Relaxed surfaces of Sc4SiN3 (P63/mmc)

Miller indices refer to the conventional cell with roughly a = 3.2 Å, c = 23.8 Å. A slab's termination, or an adsorbate's site, needn't be the most stable one. Unless it was free, the lattice is the bulk crystal's, which may come from another functional.

A (10-10) slab (24 N, 32 Sc and 8 Si atoms), relaxed in r2SCAN with the first 48 atoms held:
64
Lattice="3.2001 0 0 0 23.791 0 0 0 30.6047" pbc="T T F"
N 0 0 11.145
N 0 11.896 11.145
Sc 0 15.691 11.145
Sc 0 19.995 11.145
Sc 1.6 1.265 12.069
Sc 1.6 10.631 12.069
N 1.6 14.532 12.069
N 1.6 21.154 12.069
N 0 2.637 12.993
N 0 9.259 12.993
Sc 0 13.16 12.993
Si 0 17.843 12.993
Sc 0 22.526 12.993
N 1.6 0 13.917
Sc 1.6 3.796 13.917
Sc 1.6 8.1 13.917
N 1.6 11.896 13.917
Sc 1.6 15.691 13.917
Sc 1.6 19.995 13.917
Sc 0 1.265 14.84
Si 0 5.948 14.84
Sc 0 10.631 14.84
N 0 14.532 14.84
N 0 21.154 14.84
N 1.6 2.637 15.764
N 1.6 9.259 15.764
Sc 1.6 13.16 15.764
Si 1.6 17.843 15.764
Sc 1.6 22.526 15.764
N 0 0 16.688
Sc 0 3.796 16.688
Sc 0 8.1 16.688
N 0 11.896 16.688
Sc 0 15.691 16.688
Sc 0 19.995 16.688
Sc 1.6 1.265 17.612
Si 1.6 5.948 17.612
Sc 1.6 10.631 17.612
N 1.6 14.532 17.612
N 1.6 21.154 17.612
N 0 2.637 18.536
N 0 9.259 18.536
Sc 0 13.16 18.536
Sc 0 22.526 18.536
N 1.6 0 19.459
Sc 1.6 3.796 19.459
Sc 1.6 8.1 19.459
N 1.6 11.896 19.459
Si 0 17.843 8.015
Sc 1.6 15.6 8.452
Sc 1.6 20.087 8.452
N 0 14.468 9.316
N 0 21.219 9.316
Si 1.6 17.843 10.124
Sc 1.6 13.159 10.319
Sc 1.6 22.527 10.319
Sc 0 1.264 20.285
Sc 0 10.632 20.285
Si 0 5.948 20.48
N 1.6 2.572 21.289
N 1.6 9.323 21.289
Sc 0 3.704 22.153
Sc 0 8.191 22.153
Si 1.6 5.948 22.59

A (10-10) slab (24 N, 32 Sc and 8 Si atoms), relaxed in r2SCAN with the first 32 atoms held:
64
Lattice="3.2001 0 0 0 23.791 0 0 0 30.6047" pbc="T T F"
Si 0 17.843 6.765
Sc 1.6 15.6 7.202
Sc 1.6 20.087 7.202
N 0 14.468 8.066
N 0 21.219 8.066
Si 1.6 17.843 8.874
Sc 1.6 13.159 9.069
Sc 1.6 22.527 9.069
N 0 0 9.895
N 0 11.896 9.895
Sc 0 15.691 9.895
Sc 0 19.995 9.895
Sc 1.6 1.265 10.819
Sc 1.6 10.631 10.819
N 1.6 14.532 10.819
N 1.6 21.154 10.819
N 0 2.637 11.743
N 0 9.259 11.743
Sc 0 13.16 11.743
Si 0 17.843 11.743
Sc 0 22.526 11.743
N 1.6 0 12.667
Sc 1.6 3.796 12.667
Sc 1.6 8.1 12.667
N 1.6 11.896 12.667
Sc 1.6 15.691 12.667
Sc 1.6 19.995 12.667
Sc 0 1.265 13.59
Si 0 5.948 13.59
Sc 0 10.631 13.59
N 0 14.532 13.59
N 0 21.154 13.59
N 1.6 2.656 14.514
N 1.6 9.24 14.514
Sc 1.6 13.168 14.498
Sc 1.6 22.518 14.498
Si 1.6 17.843 14.56
N 0 0.01 15.431
Sc 0 3.827 15.432
Sc 0 8.068 15.432
N 0 11.885 15.431
Sc 0 15.648 15.513
Sc 0 20.038 15.513
Sc 1.6 1.302 16.323
Sc 1.6 10.593 16.323
N 1.6 14.469 16.327
N 1.6 21.218 16.327
Si 1.6 5.948 16.441
Sc 0 13.108 17.206
Sc 0 22.578 17.206
N 0 2.64 17.295
N 0 9.255 17.295
N 1.6 0.035 18.146
N 1.6 11.86 18.146
Sc 1.6 3.849 18.221
Sc 1.6 8.046 18.221
Sc 0 1.28 19
Sc 0 10.615 19
Si 0 5.948 19.287
N 1.6 2.58 20.035
N 1.6 9.315 20.035
Sc 0 3.691 20.911
Sc 0 8.204 20.911
Si 1.6 5.948 21.358

A (10-10) slab with O added as an adsorbate (48 N, 1 O, 64 Sc and 16 Si atoms), relaxed in r2SCAN with the first 64 atoms held:
129
Lattice="6.4003 0 0 0 23.791 0 0 0 30.6047" pbc="T T F"
Si 0 17.843 6.765
Si 3.2 17.843 6.765
Sc 1.6 15.6 7.202
Sc 4.8 15.6 7.202
Sc 1.6 20.087 7.202
Sc 4.8 20.087 7.202
N 0 14.468 8.066
N 3.2 14.468 8.066
N 0 21.219 8.066
N 3.2 21.219 8.066
Si 1.6 17.843 8.874
Si 4.8 17.843 8.874
Sc 1.6 13.159 9.069
Sc 4.8 13.159 9.069
Sc 1.6 22.527 9.069
Sc 4.8 22.527 9.069
N 0 0 9.895
N 3.2 0 9.895
N 0 11.896 9.895
N 3.2 11.896 9.895
Sc 0 15.691 9.895
Sc 3.2 15.691 9.895
Sc 0 19.995 9.895
Sc 3.2 19.995 9.895
Sc 1.6 1.265 10.819
Sc 4.8 1.265 10.819
Sc 1.6 10.631 10.819
Sc 4.8 10.631 10.819
N 1.6 14.532 10.819
N 4.8 14.532 10.819
N 1.6 21.154 10.819
N 4.8 21.154 10.819
N 0 2.637 11.743
N 3.2 2.637 11.743
N 0 9.259 11.743
N 3.2 9.259 11.743
Sc 0 13.16 11.743
Sc 3.2 13.16 11.743
Si 0 17.843 11.743
Si 3.2 17.843 11.743
Sc 0 22.526 11.743
Sc 3.2 22.526 11.743
N 1.6 0 12.667
N 4.8 0 12.667
Sc 1.6 3.796 12.667
Sc 4.8 3.796 12.667
Sc 1.6 8.1 12.667
Sc 4.8 8.1 12.667
N 1.6 11.896 12.667
N 4.8 11.896 12.667
Sc 1.6 15.691 12.667
Sc 4.8 15.691 12.667
Sc 1.6 19.995 12.667
Sc 4.8 19.995 12.667
Sc 0 1.265 13.59
Sc 3.2 1.265 13.59
Si 0 5.948 13.59
Si 3.2 5.948 13.59
Sc 0 10.631 13.59
Sc 3.2 10.631 13.59
N 0 14.532 13.59
N 3.2 14.532 13.59
N 0 21.154 13.59
N 3.2 21.154 13.59
N 1.6 2.655 14.516
N 4.8 2.655 14.514
N 1.6 9.24 14.517
N 4.8 9.24 14.515
Sc 1.6 13.169 14.498
Sc 4.8 13.167 14.499
Sc 1.6 22.518 14.499
Sc 4.8 22.52 14.499
Si 1.6 17.843 14.58
Si 4.8 17.843 14.577
N 0.001 0.014 15.432
N 3.199 0.014 15.432
Sc 3.209 3.827 15.432
Sc 6.391 3.827 15.432
Sc 3.209 8.068 15.433
Sc 6.392 8.068 15.433
N 0.001 11.882 15.432
N 3.2 11.882 15.432
Sc 0 15.647 15.514
Sc 3.2 15.647 15.514
Sc 0 20.04 15.514
Sc 3.2 20.04 15.514
Sc 1.6 1.301 16.321
Sc 4.8 1.309 16.331
Sc 1.6 10.593 16.321
Sc 4.8 10.584 16.331
N 1.6 14.465 16.327
N 4.8 14.465 16.327
N 1.6 21.221 16.326
N 4.8 21.221 16.327
Si 1.6 5.949 16.357
Si 4.8 5.944 16.504
Sc 0 13.106 17.205
Sc 3.2 13.106 17.205
Sc 0 22.582 17.207
Sc 3.2 22.582 17.207
N 3.212 2.653 17.303
N 6.389 2.653 17.303
N 3.208 9.247 17.302
N 6.393 9.247 17.302
N 1.6 0.036 18.144
N 4.8 0.037 18.139
N 1.6 11.857 18.146
N 4.8 11.858 18.143
Sc 1.6 3.837 18.187
Sc 1.6 8.059 18.196
Sc 4.8 3.873 18.272
Sc 4.8 8.003 18.264
Sc 3.204 1.286 19.005
Sc 6.396 1.286 19.005
Sc 3.202 10.615 19
Sc 6.398 10.615 19
Si 0.137 5.95 19.344
Si 3.063 5.95 19.344
N 1.6 2.577 19.985
N 1.6 9.316 20.033
N 4.8 2.556 20.073
N 4.8 9.341 20.057
Sc 0.044 3.679 20.95
Sc 3.156 3.679 20.95
Sc 3.206 8.229 20.92
Sc 6.394 8.229 20.92
Si 4.8 5.963 21.219
Si 1.6 6.08 21.466
O 1.6 4.531 22.134

A (10-10) slab (48 N, 64 Sc and 16 Si atoms), relaxed in r2SCAN with the first 64 atoms held:
128
Lattice="6.4003 0 0 0 23.791 0 0 0 30.6047" pbc="T T F"
Si 0 17.843 6.765
Si 3.2 17.843 6.765
Sc 1.6 15.6 7.202
Sc 4.8 15.6 7.202
Sc 1.6 20.087 7.202
Sc 4.8 20.087 7.202
N 0 14.468 8.066
N 3.2 14.468 8.066
N 0 21.219 8.066
N 3.2 21.219 8.066
Si 1.6 17.843 8.874
Si 4.8 17.843 8.874
Sc 1.6 13.159 9.069
Sc 4.8 13.159 9.069
Sc 1.6 22.527 9.069
Sc 4.8 22.527 9.069
N 0 0 9.895
N 3.2 0 9.895
N 0 11.896 9.895
N 3.2 11.896 9.895
Sc 0 15.691 9.895
Sc 3.2 15.691 9.895
Sc 0 19.995 9.895
Sc 3.2 19.995 9.895
Sc 1.6 1.265 10.819
Sc 4.8 1.265 10.819
Sc 1.6 10.631 10.819
Sc 4.8 10.631 10.819
N 1.6 14.532 10.819
N 4.8 14.532 10.819
N 1.6 21.154 10.819
N 4.8 21.154 10.819
N 0 2.637 11.743
N 3.2 2.637 11.743
N 0 9.259 11.743
N 3.2 9.259 11.743
Sc 0 13.16 11.743
Sc 3.2 13.16 11.743
Si 0 17.843 11.743
Si 3.2 17.843 11.743
Sc 0 22.526 11.743
Sc 3.2 22.526 11.743
N 1.6 0 12.667
N 4.8 0 12.667
Sc 1.6 3.796 12.667
Sc 4.8 3.796 12.667
Sc 1.6 8.1 12.667
Sc 4.8 8.1 12.667
N 1.6 11.896 12.667
N 4.8 11.896 12.667
Sc 1.6 15.691 12.667
Sc 4.8 15.691 12.667
Sc 1.6 19.995 12.667
Sc 4.8 19.995 12.667
Sc 0 1.265 13.59
Sc 3.2 1.265 13.59
Si 0 5.948 13.59
Si 3.2 5.948 13.59
Sc 0 10.631 13.59
Sc 3.2 10.631 13.59
N 0 14.532 13.59
N 3.2 14.532 13.59
N 0 21.154 13.59
N 3.2 21.154 13.59
N 1.6 2.657 14.515
N 4.8 2.657 14.516
N 1.6 9.239 14.515
N 4.8 9.239 14.516
Sc 1.6 13.169 14.498
Sc 4.8 13.169 14.498
Sc 1.6 22.518 14.498
Sc 4.8 22.518 14.498
Si 1.6 17.843 14.578
Si 4.8 17.843 14.578
N 0 0.012 15.433
N 3.2 0.012 15.433
Sc 0.001 3.828 15.433
Sc 3.199 3.828 15.433
Sc 0.001 8.068 15.433
Sc 3.199 8.068 15.433
N 0 11.883 15.433
N 3.2 11.883 15.433
Sc 0 15.648 15.514
Sc 3.2 15.648 15.514
Sc 0 20.039 15.514
Sc 3.2 20.039 15.514
Sc 1.6 1.303 16.325
Sc 4.8 1.303 16.325
Sc 1.6 10.592 16.325
Sc 4.8 10.593 16.325
N 1.6 14.466 16.328
N 4.8 14.466 16.328
N 1.6 21.221 16.328
N 4.8 21.221 16.328
Si 4.8 5.948 16.449
Si 1.6 5.948 16.46
Sc 0 13.108 17.206
Sc 3.2 13.108 17.206
Sc 0 22.579 17.206
Sc 3.2 22.579 17.206
N 0 2.643 17.299
N 3.2 2.643 17.299
N 0 9.252 17.3
N 3.2 9.252 17.3
N 1.6 0.038 18.147
N 4.8 0.038 18.147
N 1.6 11.858 18.147
N 4.8 11.858 18.147
Sc 1.6 3.851 18.226
Sc 4.8 3.853 18.224
Sc 1.6 8.044 18.226
Sc 4.8 8.043 18.224
Sc 0 1.281 19.003
Sc 3.2 1.281 19.003
Sc 0 10.615 19.003
Sc 3.2 10.615 19.003
Si 0.001 5.948 19.312
Si 3.199 5.948 19.312
N 1.6 2.578 20.039
N 4.8 2.579 20.038
N 1.6 9.318 20.039
N 4.8 9.317 20.038
Sc 0 3.692 20.915
Sc 3.2 3.692 20.915
Sc 0 8.203 20.915
Sc 3.2 8.203 20.915
Si 1.6 5.948 21.339
Si 4.8 5.948 21.343

A (10-10) slab (18 N, 24 Sc and 6 Si atoms), relaxed in RPBE with the first 32 atoms held:
48
Lattice="3.2312 0 0 0 24.0505 0 0 0 27.9589" pbc="T T F"
N 0 0 11.181
N 0 12.025 11.181
Sc 0 15.858 11.181
Sc 0 20.217 11.181
Sc 1.616 1.276 12.114
Sc 1.616 10.749 12.114
N 1.616 14.694 12.114
N 1.616 21.381 12.114
N 0 2.669 13.047
N 0 9.356 13.047
Sc 0 13.302 13.047
Si 0 18.038 13.047
Sc 0 22.774 13.047
N 1.616 0 13.979
Sc 1.616 3.833 13.979
Sc 1.616 8.192 13.979
N 1.616 12.025 13.979
Sc 1.616 15.858 13.979
Sc 1.616 20.217 13.979
Sc 0 1.276 14.912
Si 0 6.013 14.912
Sc 0 10.749 14.912
N 0 14.694 14.912
N 0 21.381 14.912
N 1.616 2.669 15.845
N 1.616 9.356 15.845
Sc 1.616 13.302 15.845
Sc 1.616 22.774 15.845
N 0 0 16.778
Sc 0 3.833 16.778
Sc 0 8.192 16.778
N 0 12.025 16.778
Si 0 18.038 7.999
Sc 1.616 15.747 8.449
Sc 1.616 20.329 8.449
N 0 14.63 9.318
N 0 21.446 9.318
Si 1.616 18.038 10.042
Sc 1.616 13.303 10.362
Sc 1.616 22.772 10.362
Sc 1.616 1.278 17.597
Sc 1.616 10.747 17.597
Si 1.616 6.013 17.917
N 0 2.605 18.641
N 0 9.421 18.641
Sc 1.616 3.722 19.51
Sc 1.616 8.304 19.51
Si 0 6.013 19.96

A (10-10) slab with H added as an adsorbate (1 H, 36 N, 48 Sc and 12 Si atoms), relaxed in RPBE with the first 80 atoms held:
97
Lattice="6.4625 0 0 0 24.0505 0 0 0 27.9589" pbc="T T F"
Si 0 18.038 6.749
Si 3.231 18.038 6.749
Sc 1.616 15.747 7.199
Sc 4.847 15.747 7.199
Sc 1.616 20.329 7.199
Sc 4.847 20.329 7.199
N 0 14.63 8.068
N 3.231 14.63 8.068
N 0 21.446 8.068
N 3.231 21.446 8.068
Si 1.616 18.038 8.792
Si 4.847 18.038 8.792
Sc 1.616 13.303 9.112
Sc 4.847 13.303 9.112
Sc 1.616 22.772 9.112
Sc 4.847 22.772 9.112
N 0 0 9.931
N 3.231 0 9.931
N 0 12.025 9.931
N 3.231 12.025 9.931
Sc 0 15.858 9.931
Sc 3.231 15.858 9.931
Sc 0 20.217 9.931
Sc 3.231 20.217 9.931
Sc 1.616 1.276 10.864
Sc 4.847 1.276 10.864
Sc 1.616 10.749 10.864
Sc 4.847 10.749 10.864
N 1.616 14.694 10.864
N 4.847 14.694 10.864
N 1.616 21.381 10.864
N 4.847 21.381 10.864
N 0 2.669 11.797
N 3.231 2.669 11.797
N 0 9.356 11.797
N 3.231 9.356 11.797
Sc 0 13.302 11.797
Sc 3.231 13.302 11.797
Si 0 18.038 11.797
Si 3.231 18.038 11.797
Sc 0 22.774 11.797
Sc 3.231 22.774 11.797
N 1.616 0 12.729
N 4.847 0 12.729
Sc 1.616 3.833 12.729
Sc 4.847 3.833 12.729
Sc 1.616 8.192 12.729
Sc 4.847 8.192 12.729
N 1.616 12.025 12.729
N 4.847 12.025 12.729
Sc 1.616 15.858 12.729
Sc 4.847 15.858 12.729
Sc 1.616 20.217 12.729
Sc 4.847 20.217 12.729
Sc 0 1.276 13.662
Sc 3.231 1.276 13.662
Si 0 6.013 13.662
Si 3.231 6.013 13.662
Sc 0 10.749 13.662
Sc 3.231 10.749 13.662
N 0 14.694 13.662
N 3.231 14.694 13.662
N 0 21.381 13.662
N 3.231 21.381 13.662
N 1.616 2.669 14.595
N 4.847 2.669 14.595
N 1.616 9.356 14.595
N 4.847 9.356 14.595
Sc 1.616 13.302 14.595
Sc 4.847 13.302 14.595
Sc 1.616 22.774 14.595
Sc 4.847 22.774 14.595
N 0 0 15.528
N 3.231 0 15.528
Sc 0 3.833 15.528
Sc 3.231 3.833 15.528
Sc 0 8.192 15.528
Sc 3.231 8.192 15.528
N 0 12.025 15.528
N 3.231 12.025 15.528
Sc 1.621 1.287 16.361
Sc 4.842 1.287 16.361
Sc 1.615 10.747 16.351
Sc 4.848 10.747 16.351
Si 1.692 6.004 16.691
Si 4.77 6.004 16.691
N 0 2.607 17.256
N 3.231 2.583 17.409
N 0 9.434 17.384
N 3.231 9.429 17.381
Sc 1.618 8.297 18.249
Sc 4.845 8.297 18.249
Sc 1.524 3.657 18.386
Sc 4.939 3.657 18.386
Si 0 6.061 18.559
Si 3.231 6.003 18.744
H 0 3.241 19.755

A (10-10) slab with H added as an adsorbate (1 H, 36 N, 48 Sc and 12 Si atoms), relaxed in RPBE with the first 80 atoms held:
97
Lattice="6.4625 0 0 0 24.0505 0 0 0 27.9589" pbc="T T F"
Si 0 18.038 6.749
Si 3.231 18.038 6.749
Sc 1.616 15.747 7.199
Sc 4.847 15.747 7.199
Sc 1.616 20.329 7.199
Sc 4.847 20.329 7.199
N 0 14.63 8.068
N 3.231 14.63 8.068
N 0 21.446 8.068
N 3.231 21.446 8.068
Si 1.616 18.038 8.792
Si 4.847 18.038 8.792
Sc 1.616 13.303 9.112
Sc 4.847 13.303 9.112
Sc 1.616 22.772 9.112
Sc 4.847 22.772 9.112
N 0 0 9.931
N 3.231 0 9.931
N 0 12.025 9.931
N 3.231 12.025 9.931
Sc 0 15.858 9.931
Sc 3.231 15.858 9.931
Sc 0 20.217 9.931
Sc 3.231 20.217 9.931
Sc 1.616 1.276 10.864
Sc 4.847 1.276 10.864
Sc 1.616 10.749 10.864
Sc 4.847 10.749 10.864
N 1.616 14.694 10.864
N 4.847 14.694 10.864
N 1.616 21.381 10.864
N 4.847 21.381 10.864
N 0 2.669 11.797
N 3.231 2.669 11.797
N 0 9.356 11.797
N 3.231 9.356 11.797
Sc 0 13.302 11.797
Sc 3.231 13.302 11.797
Si 0 18.038 11.797
Si 3.231 18.038 11.797
Sc 0 22.774 11.797
Sc 3.231 22.774 11.797
N 1.616 0 12.729
N 4.847 0 12.729
Sc 1.616 3.833 12.729
Sc 4.847 3.833 12.729
Sc 1.616 8.192 12.729
Sc 4.847 8.192 12.729
N 1.616 12.025 12.729
N 4.847 12.025 12.729
Sc 1.616 15.858 12.729
Sc 4.847 15.858 12.729
Sc 1.616 20.217 12.729
Sc 4.847 20.217 12.729
Sc 0 1.276 13.662
Sc 3.231 1.276 13.662
Si 0 6.013 13.662
Si 3.231 6.013 13.662
Sc 0 10.749 13.662
Sc 3.231 10.749 13.662
N 0 14.694 13.662
N 3.231 14.694 13.662
N 0 21.381 13.662
N 3.231 21.381 13.662
N 1.616 2.669 14.595
N 4.847 2.669 14.595
N 1.616 9.356 14.595
N 4.847 9.356 14.595
Sc 1.616 13.302 14.595
Sc 4.847 13.302 14.595
Sc 1.616 22.774 14.595
Sc 4.847 22.774 14.595
N 0 0 15.528
N 3.231 0 15.528
Sc 0 3.833 15.528
Sc 3.231 3.833 15.528
Sc 0 8.192 15.528
Sc 3.231 8.192 15.528
N 0 12.025 15.528
N 3.231 12.025 15.528
Sc 1.616 1.282 16.356
Sc 4.847 1.279 16.353
Sc 1.616 10.748 16.361
Sc 4.847 10.744 16.359
Si 1.616 6.024 16.686
Si 4.847 6.013 16.67
N 3.252 9.411 17.337
N 6.441 9.411 17.337
N 0.001 2.601 17.38
N 3.23 2.601 17.38
Sc 4.847 3.73 18.249
Sc 1.616 3.745 18.25
Sc 4.847 8.346 18.304
Sc 1.616 8.405 18.404
Si 3.255 6.009 18.654
Si 6.439 6.009 18.654
H 1.616 9.213 20.122

A (10-10) slab with OH added as an adsorbate (1 H, 36 N, 1 O, 48 Sc and 12 Si atoms), relaxed in RPBE with the first 80 atoms held:
98
Lattice="6.4625 0 0 0 24.0505 0 0 0 27.9589" pbc="T T F"
Si 0 18.038 6.749
Si 3.231 18.038 6.749
Sc 1.616 15.747 7.199
Sc 4.847 15.747 7.199
Sc 1.616 20.329 7.199
Sc 4.847 20.329 7.199
N 0 14.63 8.068
N 3.231 14.63 8.068
N 0 21.446 8.068
N 3.231 21.446 8.068
Si 1.616 18.038 8.792
Si 4.847 18.038 8.792
Sc 1.616 13.303 9.112
Sc 4.847 13.303 9.112
Sc 1.616 22.772 9.112
Sc 4.847 22.772 9.112
N 0 0 9.931
N 3.231 0 9.931
N 0 12.025 9.931
N 3.231 12.025 9.931
Sc 0 15.858 9.931
Sc 3.231 15.858 9.931
Sc 0 20.217 9.931
Sc 3.231 20.217 9.931
Sc 1.616 1.276 10.864
Sc 4.847 1.276 10.864
Sc 1.616 10.749 10.864
Sc 4.847 10.749 10.864
N 1.616 14.694 10.864
N 4.847 14.694 10.864
N 1.616 21.381 10.864
N 4.847 21.381 10.864
N 0 2.669 11.797
N 3.231 2.669 11.797
N 0 9.356 11.797
N 3.231 9.356 11.797
Sc 0 13.302 11.797
Sc 3.231 13.302 11.797
Si 0 18.038 11.797
Si 3.231 18.038 11.797
Sc 0 22.774 11.797
Sc 3.231 22.774 11.797
N 1.616 0 12.729
N 4.847 0 12.729
Sc 1.616 3.833 12.729
Sc 4.847 3.833 12.729
Sc 1.616 8.192 12.729
Sc 4.847 8.192 12.729
N 1.616 12.025 12.729
N 4.847 12.025 12.729
Sc 1.616 15.858 12.729
Sc 4.847 15.858 12.729
Sc 1.616 20.217 12.729
Sc 4.847 20.217 12.729
Sc 0 1.276 13.662
Sc 3.231 1.276 13.662
Si 0 6.013 13.662
Si 3.231 6.013 13.662
Sc 0 10.749 13.662
Sc 3.231 10.749 13.662
N 0 14.694 13.662
N 3.231 14.694 13.662
N 0 21.381 13.662
N 3.231 21.381 13.662
N 1.616 2.669 14.595
N 4.847 2.669 14.595
N 1.616 9.356 14.595
N 4.847 9.356 14.595
Sc 1.616 13.302 14.595
Sc 4.847 13.302 14.595
Sc 1.616 22.774 14.595
Sc 4.847 22.774 14.595
N 0 0 15.528
N 3.231 0 15.528
Sc 0 3.833 15.528
Sc 3.231 3.833 15.528
Sc 0 8.192 15.528
Sc 3.231 8.192 15.528
N 0 12.025 15.528
N 3.231 12.025 15.528
Sc 1.622 1.287 16.358
Sc 4.841 1.287 16.358
Sc 1.615 10.746 16.351
Sc 4.848 10.746 16.351
Si 1.731 5.999 16.69
Si 4.732 5.999 16.69
N 0 2.604 17.245
N 3.231 2.581 17.413
N 0 9.428 17.381
N 3.231 9.431 17.383
Sc 1.621 8.291 18.244
Sc 4.841 8.291 18.244
Sc 1.514 3.628 18.414
Sc 4.948 3.628 18.414
Si 0 6.062 18.511
Si 3.231 5.991 18.771
O 0 3.089 19.92
H 0 3.654 20.711

A (10-10) slab with OH added as an adsorbate (1 H, 36 N, 1 O, 48 Sc and 12 Si atoms), relaxed in RPBE with the first 80 atoms held:
98
Lattice="6.4625 0 0 0 24.0505 0 0 0 27.9589" pbc="T T F"
Si 0 18.038 6.749
Si 3.231 18.038 6.749
Sc 1.616 15.747 7.199
Sc 4.847 15.747 7.199
Sc 1.616 20.329 7.199
Sc 4.847 20.329 7.199
N 0 14.63 8.068
N 3.231 14.63 8.068
N 0 21.446 8.068
N 3.231 21.446 8.068
Si 1.616 18.038 8.792
Si 4.847 18.038 8.792
Sc 1.616 13.303 9.112
Sc 4.847 13.303 9.112
Sc 1.616 22.772 9.112
Sc 4.847 22.772 9.112
N 0 0 9.931
N 3.231 0 9.931
N 0 12.025 9.931
N 3.231 12.025 9.931
Sc 0 15.858 9.931
Sc 3.231 15.858 9.931
Sc 0 20.217 9.931
Sc 3.231 20.217 9.931
Sc 1.616 1.276 10.864
Sc 4.847 1.276 10.864
Sc 1.616 10.749 10.864
Sc 4.847 10.749 10.864
N 1.616 14.694 10.864
N 4.847 14.694 10.864
N 1.616 21.381 10.864
N 4.847 21.381 10.864
N 0 2.669 11.797
N 3.231 2.669 11.797
N 0 9.356 11.797
N 3.231 9.356 11.797
Sc 0 13.302 11.797
Sc 3.231 13.302 11.797
Si 0 18.038 11.797
Si 3.231 18.038 11.797
Sc 0 22.774 11.797
Sc 3.231 22.774 11.797
N 1.616 0 12.729
N 4.847 0 12.729
Sc 1.616 3.833 12.729
Sc 4.847 3.833 12.729
Sc 1.616 8.192 12.729
Sc 4.847 8.192 12.729
N 1.616 12.025 12.729
N 4.847 12.025 12.729
Sc 1.616 15.858 12.729
Sc 4.847 15.858 12.729
Sc 1.616 20.217 12.729
Sc 4.847 20.217 12.729
Sc 0 1.276 13.662
Sc 3.231 1.276 13.662
Si 0 6.013 13.662
Si 3.231 6.013 13.662
Sc 0 10.749 13.662
Sc 3.231 10.749 13.662
N 0 14.694 13.662
N 3.231 14.694 13.662
N 0 21.381 13.662
N 3.231 21.381 13.662
N 1.616 2.669 14.595
N 4.847 2.669 14.595
N 1.616 9.356 14.595
N 4.847 9.356 14.595
Sc 1.616 13.302 14.595
Sc 4.847 13.302 14.595
Sc 1.616 22.774 14.595
Sc 4.847 22.774 14.595
N 0 0 15.528
N 3.231 0 15.528
Sc 0 3.833 15.528
Sc 3.231 3.833 15.528
Sc 0 8.192 15.528
Sc 3.231 8.192 15.528
N 0 12.025 15.528
N 3.231 12.025 15.528
Sc 4.847 10.749 16.349
Sc 1.616 1.282 16.36
Sc 4.847 1.282 16.357
Sc 1.616 10.744 16.354
Si 1.616 6.001 16.698
Si 4.847 6.015 16.667
N 3.261 2.606 17.333
N 6.433 2.607 17.331
N 0.002 9.427 17.382
N 3.229 9.427 17.382
Sc 1.616 8.28 18.248
Sc 4.847 8.301 18.246
Sc 4.848 3.674 18.285
Sc 1.615 3.615 18.47
Si 3.264 6.022 18.656
Si 6.43 6.022 18.655
O 1.604 2.845 20.254
H 1.601 3.169 21.162

A (10-10) slab (36 N, 48 Sc and 12 Si atoms), relaxed in RPBE with the first 80 atoms held:
96
Lattice="6.4625 0 0 0 24.0505 0 0 0 27.9589" pbc="T T F"
Si 0 18.038 6.749
Si 3.231 18.038 6.749
Sc 1.616 15.747 7.199
Sc 4.847 15.747 7.199
Sc 1.616 20.329 7.199
Sc 4.847 20.329 7.199
N 0 14.63 8.068
N 3.231 14.63 8.068
N 0 21.446 8.068
N 3.231 21.446 8.068
Si 1.616 18.038 8.792
Si 4.847 18.038 8.792
Sc 1.616 13.303 9.112
Sc 4.847 13.303 9.112
Sc 1.616 22.772 9.112
Sc 4.847 22.772 9.112
N 0 0 9.931
N 3.231 0 9.931
N 0 12.025 9.931
N 3.231 12.025 9.931
Sc 0 15.858 9.931
Sc 3.231 15.858 9.931
Sc 0 20.217 9.931
Sc 3.231 20.217 9.931
Sc 1.616 1.276 10.864
Sc 4.847 1.276 10.864
Sc 1.616 10.749 10.864
Sc 4.847 10.749 10.864
N 1.616 14.694 10.864
N 4.847 14.694 10.864
N 1.616 21.381 10.864
N 4.847 21.381 10.864
N 0 2.669 11.797
N 3.231 2.669 11.797
N 0 9.356 11.797
N 3.231 9.356 11.797
Sc 0 13.302 11.797
Sc 3.231 13.302 11.797
Si 0 18.038 11.797
Si 3.231 18.038 11.797
Sc 0 22.774 11.797
Sc 3.231 22.774 11.797
N 1.616 0 12.729
N 4.847 0 12.729
Sc 1.616 3.833 12.729
Sc 4.847 3.833 12.729
Sc 1.616 8.192 12.729
Sc 4.847 8.192 12.729
N 1.616 12.025 12.729
N 4.847 12.025 12.729
Sc 1.616 15.858 12.729
Sc 4.847 15.858 12.729
Sc 1.616 20.217 12.729
Sc 4.847 20.217 12.729
Sc 0 1.276 13.662
Sc 3.231 1.276 13.662
Si 0 6.013 13.662
Si 3.231 6.013 13.662
Sc 0 10.749 13.662
Sc 3.231 10.749 13.662
N 0 14.694 13.662
N 3.231 14.694 13.662
N 0 21.381 13.662
N 3.231 21.381 13.662
N 1.616 2.669 14.595
N 4.847 2.669 14.595
N 1.616 9.356 14.595
N 4.847 9.356 14.595
Sc 1.616 13.302 14.595
Sc 4.847 13.302 14.595
Sc 1.616 22.774 14.595
Sc 4.847 22.774 14.595
N 0 0 15.528
N 3.231 0 15.528
Sc 0 3.833 15.528
Sc 3.231 3.833 15.528
Sc 0 8.192 15.528
Sc 3.231 8.192 15.528
N 0 12.025 15.528
N 3.231 12.025 15.528
Sc 1.616 1.277 16.347
Sc 4.847 1.277 16.347
Sc 1.616 10.748 16.347
Sc 4.847 10.748 16.347
Si 1.618 6.012 16.678
Si 4.845 6.012 16.678
N 0 2.604 17.394
N 3.231 2.605 17.392
N 0 9.421 17.392
N 3.231 9.42 17.392
Sc 1.615 3.722 18.258
Sc 4.847 3.722 18.258
Sc 1.615 8.303 18.258
Sc 4.847 8.303 18.258
Si 0 6.014 18.695
Si 3.231 6.013 18.698
